Relaxed surfaces of Th3As4 (I-43d)

Miller indices refer to the conventional cell with roughly a = 8.9 Å. A slab's termination, or an adsorbate's site, needn't be the most stable one. Unless it was free, the lattice is the bulk crystal's, which may come from another functional.

A (510) slab (48 As and 36 Th atoms), relaxed in r2SCAN+rVV10 with the first 31 atoms held:
84
Lattice="8.8716 0 0 -4.4358 22.6181 0 0 0 26.0591" pbc="T T F"
As 2.912 9.516 11.29
As -3.742 20.825 11.29
Th -3.327 17.834 11.399
As 7.347 3.533 11.508
As 5.13 14.842 11.508
As -0.694 16.203 11.78
As 1.524 12.505 11.888
Th 0 9.787 12.051
Th 2.218 15.441 12.051
Th -1.109 22.183 12.269
Th 6.654 6.307 12.486
Th 4.436 11.962 12.486
As 5.96 9.244 12.65
As 3.742 5.545 12.757
As 0.694 6.906 13.03
As 2.912 18.215 13.03
Th 1.109 3.915 13.139
As 0.694 0.923 13.248
As -1.524 12.233 13.248
As 3.742 2.284 13.52
As 1.524 21.204 13.627
Th 6.654 1.522 13.791
Th 0 18.486 13.791
Th 3.327 8.264 14.009
Th -2.218 15.006 14.226
Th 4.436 20.661 14.226
As -2.912 17.943 14.39
As 3.742 14.245 14.497
As 7.347 4.296 14.769
As 0.694 15.605 14.769
Th 1.109 12.614 14.879
As 0.421 19.898 7.967
Th 5.557 0.092 8.096
As 6.3 2.794 8.064
As 3.122 8.773 8.156
As 3.777 21.608 8.279
As -2.702 17.254 8.45
Th 4.217 15.09 8.778
Th -2.375 20.48 8.753
Th 7.77 4.967 9.031
As 1.364 14.396 8.971
Th 2.171 11.324 9.13
Th 0.133 17.214 9.091
As -0.676 10.813 9.306
As 2.878 0.63 9.372
As 5.02 12.237 9.419
Th 5.629 9.13 9.625
As 5.167 6.073 9.723
As 2.972 17.477 9.807
As 1.541 3.921 10.004
As -0.595 7.585 10.066
Th 0 1.178 10.192
Th 2.352 6.824 10.289
Th 4.453 3.206 10.517
Th -1.157 13.414 10.506
Th 2.257 20.205 10.675
As 5.964 0.484 10.955
As -0.685 19.441 11.063
As 0.733 9.662 14.887
As -1.453 20.898 14.898
As 5.933 7.226 15.365
Th 4.359 4.687 15.524
Th 6.756 10.064 15.525
As 3.879 10.923 15.489
Th 3.274 17.077 15.758
Th -0.009 6.709 15.935
Th 2.398 0.984 15.966
As 8.305 0.248 16.257
As 1.519 3.89 16.312
As -1.491 12.893 16.504
As 5.169 1.895 16.663
Th 1.195 21.295 16.653
As 2.821 7.173 16.767
As 0.589 18.189 16.935
As 3.769 19.668 16.979
Th 7.817 2.798 17.14
Th 4.568 13.378 17.065
Th -2.24 19.14 17.115
As -3.065 16.065 17.312
Th 1.882 9.77 17.493
Th -0.198 15.307 17.488
As -0.733 8.875 17.86
As 1.804 13.128 17.876
As -1.289 21.683 18.111

A (211) slab (24 As and 18 Th atoms), relaxed in r2SCAN+rVV10 with the first 18 atoms held:
42
Lattice="7.683 0 0 0 12.5463 0 0 0 26.4854" pbc="T T F"
As 3.441 0 11.32
As 7.282 6.273 11.32
As 4.721 8.429 11.432
As 0.88 10.391 11.432
As 2.482 3.137 11.998
As 6.324 3.137 11.998
Th 0.64 0.784 12.451
Th 4.482 5.489 12.451
As 2.16 7.254 13.243
As 6.002 11.565 13.243
Th 7.043 8.626 13.356
Th 3.201 10.194 13.356
Th 4.482 1.568 13.809
Th 0.64 4.705 13.809
As 2.16 0 14.942
As 6.002 6.273 14.942
As 7.282 2.155 15.054
As 3.441 4.118 15.054
As 2.348 1.919 8.016
As 7.643 9.286 8.41
As 3.767 9.586 8.42
Th 5.615 7.38 8.948
Th 1.818 11.715 8.889
As 7.082 0.956 9.503
As 3.444 5.36 9.45
Th 4.453 2.347 9.824
Th 0.81 3.671 9.77
Th 1.945 7.899 10.23
Th 5.819 10.939 10.238
As 4.954 9.346 15.524
As 1.186 9.325 15.888
Th 3.092 6.904 16.089
Th 7.044 11.823 16.31
Th 1.939 2.371 16.911
Th 5.797 3.981 16.92
As 4.691 1.186 16.973
As 0.775 5.226 17.063
Th 6.665 7.893 17.416
Th 3.281 11.164 17.384
As 4.609 6.105 18.393
As 1.106 0.179 18.461
As 5.801 10.374 18.559

A (431) slab (48 As and 36 Th atoms), relaxed in r2SCAN+rVV10 with the first 34 atoms held:
84
Lattice="7.683 0 0 2.561 26.1172 0 0 0 28.2897" pbc="T T F"
Th 5.762 7.534 11.997
As 7.282 10.14 12.16
As 4.721 4.739 12.485
Th 4.482 1.632 12.649
Th 4.482 11.426 12.649
Th 7.043 23.606 12.867
As 0.88 6.625 13.03
Th 8.323 12.933 13.084
Th 5.762 16.198 13.084
As 3.763 18.583 13.302
As 7.604 18.583 13.302
As 3.441 14.282 13.355
As 3.441 8.726 13.52
As 4.721 21.785 13.52
Th 0.64 0.502 13.737
As 2.16 3.109 13.9
As 9.843 23.825 14.225
Th 7.043 4.395 14.389
Th 9.604 20.718 14.389
Th 1.921 16.574 14.607
Th 3.201 5.901 14.824
Th 8.323 9.166 14.824
As 6.002 25.71 14.769
As 2.482 11.552 15.042
As 6.324 11.552 15.042
As 6.002 7.251 15.095
As 6.002 1.695 15.26
As 7.282 14.753 15.26
Th 5.762 19.588 15.477
As 7.282 22.194 15.639
As 4.721 16.793 15.965
Th 4.482 13.686 16.129
Th 4.482 23.48 16.129
Th 4.482 9.543 16.346
As 6.186 1.903 8.106
As 9.748 24.365 8.726
Th 8.504 21.66 8.814
As 7.483 19.043 9.014
Th 7.185 25.724 9.294
As 3.403 20.714 9.596
Th 0.564 0.906 9.708
Th 5.659 4.273 9.657
As 3.248 2.342 9.843
As 7.592 6.464 9.852
As 3.758 6.748 9.917
As 6.13 22.973 9.963
Th 3.378 14.514 10.505
As 4.547 17.108 10.46
As 2.394 11.646 10.704
Th 1.817 8.656 10.909
Th 1.871 18.465 10.946
Th 1.974 4.665 11.121
Th 5.729 19.917 11.136
Th 3.306 23.242 11.237
As 5.976 13.614 11.382
As 5.085 25.682 11.601
As 8.602 21.374 11.738
As 8.907 25.648 11.683
As 7.273 2.8 11.769
As 8.641 15.677 11.787
Th 3.205 2.187 16.473
As 8.594 18.609 16.517
Th 8.334 24.888 16.73
As 3.43 20.749 16.925
As 0.874 0.27 16.969
As 1.186 4.367 16.977
As 5.037 4.604 17.011
As 2.268 7.789 16.958
Th 8.045 12.519 17.183
Th 7.299 6.779 17.613
As 2.083 15.039 17.659
Th 6.788 2.542 17.841
As 7.007 9.618 17.845
Th 7.073 16.327 17.777
Th 3.202 17.787 18.21
Th 8.326 20.97 18.276
As 5.956 13.822 18.631
As 6.357 23.284 18.707
As 4.54 0.821 18.772
As 5.953 19.034 18.765
As 2.49 23.515 18.816
Th 4.693 25.404 19.324
Th 4.295 21.254 19.576
As 2.175 19.536 20.287

A (310) slab (32 As and 24 Th atoms), relaxed in r2SCAN+rVV10 with the first 22 atoms held:
56
Lattice="8.8716 0 0 -4.4358 14.0272 0 0 0 26.0523" pbc="T T F"
Th 3.327 9.118 10.878
As -1.524 5.086 11.141
Th 2.218 1.753 11.93
Th 4.436 5.26 11.93
As 0.694 10.344 12.018
As 8.178 0.964 12.105
As 5.96 7.978 12.105
Th 1.109 13.326 12.281
As 5.13 2.28 12.543
As 1.524 4.647 12.457
As 3.742 11.661 12.457
Th 0 7.364 12.631
Th -2.218 10.871 12.631
As 2.912 7.539 13.421
Th -1.109 3.507 13.683
As -1.524 13.502 13.946
Th 2.218 10.17 14.735
Th 4.436 13.676 14.735
As 5.13 4.733 14.824
As 1.524 2.367 14.91
As -0.694 9.38 14.91
Th 5.545 7.715 15.086
As -1.307 4.716 7.932
Th 3.395 0.864 8.478
As 2.806 10.813 8.528
As 0.746 1.728 9.061
Th -2.266 7.167 9.236
As 1.502 13.74 9.174
Th 0.065 10.845 9.278
Th 1.182 4.933 9.446
As 3.767 6.56 9.373
As -2.849 10.21 9.597
As 3.851 3.297 9.674
As 0.562 7.885 9.689
Th 6.818 2.533 9.794
Th 4.379 12.859 9.806
As -1.551 13.109 10.648
As -0.704 6.043 15.242
As 1.516 13.038 15.209
As 5.089 10.72 15.377
Th 4.473 1.791 15.46
Th 2.236 5.251 15.496
As 7.354 2.021 16.525
Th -1.212 11.932 16.492
As 2.975 7.843 16.727
Th 6.513 4.758 17.41
Th 0.147 7.921 17.446
As 3.767 3.736 17.705
Th 1.323 2.179 17.805
As -3.888 13.034 17.847
As 1.309 10.741 17.947
As 3.784 0.376 18.033
Th 4.229 10.037 18.039
Th 2.066 13.582 17.955
As 6.193 7.889 18.13
As 0.5 5.025 18.2

A (510) slab (48 As and 36 Th atoms), relaxed in r2SCAN+rVV10 with the first 33 atoms held:
84
Lattice="8.8716 0 0 -4.4358 22.6181 0 0 0 25.787" pbc="T T F"
Th -3.327 19.573 10.908
As 7.347 5.273 11.018
As 5.13 16.582 11.018
As -0.694 17.943 11.29
As 1.524 14.245 11.397
Th 0 11.527 11.561
Th 2.218 17.181 11.561
Th 3.327 1.305 11.778
Th 6.654 8.047 11.996
Th 4.436 13.701 11.996
As 5.96 10.983 12.16
As 3.742 7.285 12.267
As 0.694 8.646 12.539
As 2.912 19.955 12.539
Th 1.109 5.655 12.648
As 0.694 2.663 12.757
As -1.524 13.972 12.757
As 3.742 4.024 13.03
As 5.96 0.326 13.137
Th 6.654 3.262 13.301
Th 0 20.226 13.301
Th 3.327 10.004 13.518
Th -2.218 16.746 13.736
Th 4.436 22.401 13.736
As -2.912 19.683 13.9
As 3.742 15.984 14.007
As 7.347 6.036 14.279
As 0.694 17.345 14.279
Th 1.109 14.354 14.388
As 2.912 0.054 14.497
As 0.694 11.363 14.497
As 3.742 12.723 14.769
As 5.96 9.025 14.877
As 8.134 0.694 7.921
As -2.642 19.142 7.878
Th 4.269 16.96 8.301
Th -2.559 22.401 8.291
As 1.341 16.168 8.452
Th -1.119 6.751 8.654
Th 0.113 18.845 8.722
As -0.638 12.529 8.775
Th 2.117 13.371 8.755
As 5.006 13.963 8.839
As 2.83 2.408 9.009
As 5.085 7.837 9.042
Th 5.771 10.932 9.273
As 2.934 19.311 9.277
As 1.478 5.631 9.449
As -0.538 9.315 9.508
Th -0.008 2.838 9.845
Th 2.301 8.394 10.012
Th -1.21 15.153 10.034
Th 4.338 4.83 10.246
As -0.569 21.275 10.306
Th 2.318 22.106 10.27
As 5.937 2.348 10.414
As 2.976 11.207 10.59
As -3.702 22.537 10.898
Th -2.183 11.987 15.146
Th 4.45 6.343 15.297
Th 3.269 18.735 15.412
Th 2.347 2.73 15.506
Th 0.005 8.371 15.605
As 8.274 1.999 15.709
As 1.534 5.648 15.769
As -1.466 14.719 15.959
As 5.165 3.499 16.061
Th 5.636 0.427 16.16
As 0.563 20.016 16.306
As 2.893 8.916 16.375
As 3.767 21.407 16.484
Th -2.262 20.857 16.649
Th 4.569 15.043 16.726
As -2.971 17.828 16.714
Th 7.768 4.594 16.764
Th 2.083 11.678 17.046
Th -0.134 17.134 17.032
As 1.577 14.686 17.44
As -0.648 10.545 17.506
As 3.124 0.813 17.628
As 6.291 6.759 17.742
Th 5.558 9.471 17.721
As 4.875 12.266 17.812
As 2.656 16.842 17.982

A (411) slab (40 As and 30 Th atoms), relaxed in r2SCAN+rVV10 with the first 28 atoms held:
70
Lattice="12.5463 0 0 -6.2731 13.3073 0 0 0 26.665" pbc="T T F"
Th -2.352 8.132 11.339
As 6.273 13.262 11.536
As 3.137 1.062 11.928
Th 0.784 2.957 11.862
As -0.981 5.406 11.992
As 2.155 12.06 11.992
Th 1.568 7.023 12.123
Th 8.626 4.436 12.385
As 0 9.565 12.582
Th -0.784 12.568 12.908
As 7.254 1.71 13.038
As 4.118 8.364 13.038
As -3.137 10.672 12.973
Th 4.705 3.327 13.169
Th 10.194 0.739 13.43
As 6.273 5.869 13.627
As -3.137 6.976 14.019
Th 7.057 8.872 13.953
As 2.155 4.667 14.083
As 5.292 11.321 14.083
Th -4.705 12.938 14.214
Th 2.352 10.35 14.476
As 0 2.172 14.673
Th -0.784 5.175 14.999
As 4.118 0.971 15.129
As 9.41 3.279 15.064
As 0.981 7.624 15.129
Th -1.568 9.241 15.26
As 2.002 0.067 8.063
As -1.757 9.666 8.847
As 3.286 12.296 8.818
Th 11.906 0.754 8.868
As 0.808 3.329 8.89
Th -1.551 4.972 9.233
As -0.319 7.681 9.151
Th 3.652 2.211 9.351
Th 0.953 10.324 9.743
As 8.462 6.057 9.936
As 3.197 8.39 9.924
As -0.93 12.875 9.863
Th 7.795 1.008 10.193
Th -3.702 11.677 10.216
As 6.202 3.549 10.401
As 10.308 2.46 10.838
Th 5.493 6.581 10.795
As 3.088 4.724 10.903
As 7.182 9.155 10.894
Th 4.663 10.66 11.09
Th 3.971 6.692 15.678
As -0.025 11.748 15.655
Th 6.951 1.502 16.016
Th 7.818 5.606 16.093
As 5.378 3.983 16.245
As -4.094 10.583 16.155
As 3.211 12.999 16.333
Th 2.462 3.143 16.612
As 6.387 8.05 16.94
Th 5.529 10.979 16.914
Th 11.236 1.939 17.153
As -2.205 6.757 17.237
As 3.045 9.342 17.33
As 1.06 0.262 17.462
Th -2.345 12.553 17.521
As -0.077 4.376 17.774
Th 0.711 7.283 17.965
As 2.967 5.591 18.143
Th 1.352 11.558 18.169
Th -3.727 8.797 18.332
As -1.044 9.903 18.535
As 6.136 0.631 18.701

A (332) slab (48 As and 36 Th atoms), relaxed in r2SCAN+rVV10 with the first 34 atoms held:
84
Lattice="12.5463 0 0 0 14.7118 0 0 0 28.4477" pbc="T T F"
As 9.41 1.715 12.243
As 3.137 9.071 12.243
As 2.155 0.041 12.539
As 10.391 7.397 12.539
Th 10.978 4.347 12.834
Th 1.568 11.703 12.834
Th 2.352 3.009 13.071
As 6.273 6.228 13.072
Th 10.194 10.365 13.071
As 6.273 13.584 13.072
Th 11.762 0.334 13.544
As 5.292 2.047 13.484
Th 0.784 7.69 13.544
As 7.254 9.403 13.484
As 3.137 5.727 14.134
As 9.41 13.083 14.134
As 8.429 4.053 14.43
As 4.118 11.409 14.43
Th 7.841 1.003 14.726
Th 4.705 8.359 14.726
As 0 2.884 14.963
Th 8.626 7.022 14.962
As 0 10.24 14.963
Th 3.921 14.377 14.962
Th 5.489 4.347 15.435
As 11.565 6.06 15.376
Th 7.057 11.703 15.435
As 0.981 13.416 15.376
As 3.137 2.383 16.026
As 9.41 9.739 16.026
As 10.391 0.71 16.321
As 2.155 8.066 16.321
Th 1.568 5.015 16.617
Th 10.978 12.371 16.617
As 11.708 4.237 7.944
As 0.838 11.593 7.944
As 2.814 1.09 8.517
As 9.732 8.446 8.517
As 2.061 6.774 8.812
As 10.485 14.13 8.812
Th 1.654 3.665 9.116
Th 10.892 11.02 9.116
Th 10.159 2.295 9.34
Th 2.387 9.651 9.34
Th 11.696 6.707 9.601
Th 0.851 14.063 9.601
As 7.21 1.27 9.768
As 5.336 8.626 9.768
As 9.241 5.019 10.421
As 3.305 12.374 10.421
Th 4.582 0.512 10.73
As 4.201 3.552 10.737
Th 7.964 7.868 10.73
As 8.346 10.908 10.737
As 0.001 2.164 11.152
Th 3.823 6.41 11.153
As 12.545 9.52 11.152
Th 8.724 13.766 11.153
Th 7.084 3.576 11.659
As 0.976 5.381 11.713
Th 5.463 10.932 11.659
As 11.57 12.736 11.713
Th 10.297 3.827 16.819
As 6.282 6.981 16.807
Th 2.25 11.183 16.819
As 6.265 14.337 16.807
Th 0.76 1.089 17.196
Th 11.786 8.445 17.196
As 7.386 2.884 17.541
As 5.16 10.24 17.541
As 9.487 6.613 18.176
As 3.059 13.969 18.176
Th 4.732 1.797 18.429
Th 7.814 9.153 18.429
As 4.15 4.792 18.486
As 8.396 12.148 18.486
Th 8.451 0.35 18.605
As 0.024 3.486 18.603
Th 4.095 7.706 18.605
As 12.522 10.842 18.603
Th 7.036 5.399 19.11
Th 5.51 12.755 19.11
As 6.286 0.418 20.471
As 6.26 7.774 20.471
